Relaxed crystal structures

MgZnO2 (P3m1), relaxed in r2SCAN+rVV10:
{"group": "P3m1", "cell": {"a": 3.254, "c": 5.11}, "sites": [["Mg", "1a", 0, 0, 0], ["Zn", "1b", "1/3", "2/3", 0.494], ["O", "1a", 0, 0, 0.6127], ["O", "1b", "1/3", "2/3", 0.1074]]}
